Relaxed structures from a DFT study of the aqueous cleavage of the Si-O bond of Si(OSiH3)3-OH (a cluster model of SiO2) by NH2O⁻; 3 further explicit waters

They can include metastable forms and fragments. Learned potentials proposed many of the starting structures.

The reactants' complex (18 H, 1 N, 8 O and 4 Si atoms, charge -1, singlet), relaxed in B3LYP-D4 in a continuum of water:
31
pbc="F F F"
Si -2.789 0.857 0.523
O -1.201 0.454 0.32
Si -0.231 -0.854 0.662
O -1.262 -2.127 0.823
Si -1.846 -3.377 -0.076
O 0.369 -0.581 2.165
Si 0.81 0.601 3.215
O 0.879 -1.061 -0.438
O 3.231 -0.021 -0.095
N 3.05 1.392 -0.015
O 0.568 2.463 -0.695
O 0.159 -1.092 -2.965
O 0.275 1.676 -3.365
H -3.653 -0.041 -0.282
H -3.171 0.749 1.952
H -2.952 2.255 0.064
H -0.831 -4.453 -0.185
H -3.053 -3.901 0.603
H -2.205 -2.909 -1.439
H 2.232 0.967 3.004
H -0.036 1.805 3.023
H 0.637 0.087 4.594
H 3.336 1.666 0.931
H 2.305 -0.404 -0.235
H 3.747 1.799 -0.645
H 1.449 2.063 -0.439
H -0.092 1.848 -0.321
H -0.741 -1.449 -2.983
H 0.421 -1.104 -1.992
H 0.39 1.995 -2.44
H 0.204 0.698 -3.27

The products' complex (18 H, 1 N, 8 O and 4 Si atoms, charge -1, singlet), relaxed in B3LYP-D4 in a continuum of water:
31
pbc="F F F"
Si -2.437 -2.189 0.836
O -0.917 -1.705 0.519
Si -0.173 -0.224 -0.069
O 0.493 -1.031 -1.384
Si 0.403 -2.611 -1.828
O 0.706 -0.052 1.348
Si 0.82 -1.027 2.666
O -1.663 3.187 -1.255
O 0.74 1.276 -0.595
N 0.537 1.72 -1.944
O 0.234 3.434 0.97
O -1.667 0.5 -0.244
O 3.405 0.959 -0.251
H -3.304 -2.189 -0.373
H -2.378 -3.583 1.351
H -3.101 -1.352 1.872
H -0.988 -3.056 -2.092
H 1.168 -2.729 -3.097
H 1.026 -3.514 -0.83
H 1.358 -2.368 2.332
H -0.472 -1.181 3.379
H 1.775 -0.364 3.591
H -1.244 3.549 -0.451
H 0.616 0.881 -2.531
H 1.365 2.283 -2.158
H -0.117 3.109 1.812
H 0.458 2.614 0.458
H -0.895 2.739 -1.714
H -1.698 1.43 -0.546
H 2.419 1.046 -0.332
H 3.533 0.448 0.561

An intermediate (18 H, 1 N, 8 O and 4 Si atoms, charge -1, singlet), relaxed in B3LYP-D4 in a continuum of water:
31
pbc="F F F"
Si 1.781 -1.829 0.198
O 0.608 -1.003 -0.615
Si -0.967 -0.627 -0.088
O -1.411 -0.201 -1.751
Si -0.721 -0.554 -3.179
O -0.51 -1.076 1.548
Si -1.194 -1.889 2.772
O -2.195 -1.789 -0.04
O 0.354 2.02 2.28
N 1.647 2.073 1.677
O 1.648 1.703 -1.071
O -1.244 0.958 0.427
O -0.739 3.023 -1.449
H 1.318 -3.151 0.683
H 2.863 -2.064 -0.795
H 2.367 -1.059 1.321
H 0.561 0.164 -3.41
H -0.459 -2.011 -3.352
H -1.656 -0.139 -4.261
H -2.554 -1.383 3.112
H -0.339 -1.725 3.98
H -1.31 -3.35 2.508
H -1.307 1.609 -0.302
H 2.225 1.381 2.165
H -2.708 -1.805 -0.86
H 0.155 2.598 -1.42
H 1.36 0.775 -1.159
H -1.04 2.912 -2.363
H 2.03 2.988 1.931
H 1.674 1.843 -0.079
H -0.236 1.609 1.591

An intermediate (18 H, 1 N, 8 O and 4 Si atoms, charge -1, singlet), relaxed in B3LYP-D4 in a continuum of water:
31
pbc="F F F"
Si 1.859 -0.643 1.746
O 1.303 -0.342 0.249
Si -0.335 0.158 -0.295
O -1.047 -0.337 1.246
Si -1.937 -1.649 1.596
O -0.573 -1.458 -1.003
Si 0.526 -2.609 -1.322
O -1.866 0.654 -1.03
O 0.468 0.755 -1.886
N 1.841 0.986 -1.848
O 1.602 3.528 -0.643
O -0.12 1.806 0.339
O -3.623 1.736 0.667
H 1.302 -1.878 2.356
H 3.335 -0.827 1.651
H 1.611 0.481 2.691
H -2.443 -1.496 2.99
H -3.127 -1.804 0.714
H -1.18 -2.929 1.553
H 1.652 -2.132 -2.174
H -0.161 -3.691 -2.084
H 1.119 -3.251 -0.119
H 1.11 4.196 -1.142
H 2.023 1.993 -1.643
H -2.271 -0.1 -1.477
H 0.902 2.941 -0.223
H 2.226 0.413 -1.066
H -0.27 1.831 1.293
H 2.268 0.717 -2.743
H -3.242 1.63 1.55
H -2.951 1.319 0.056
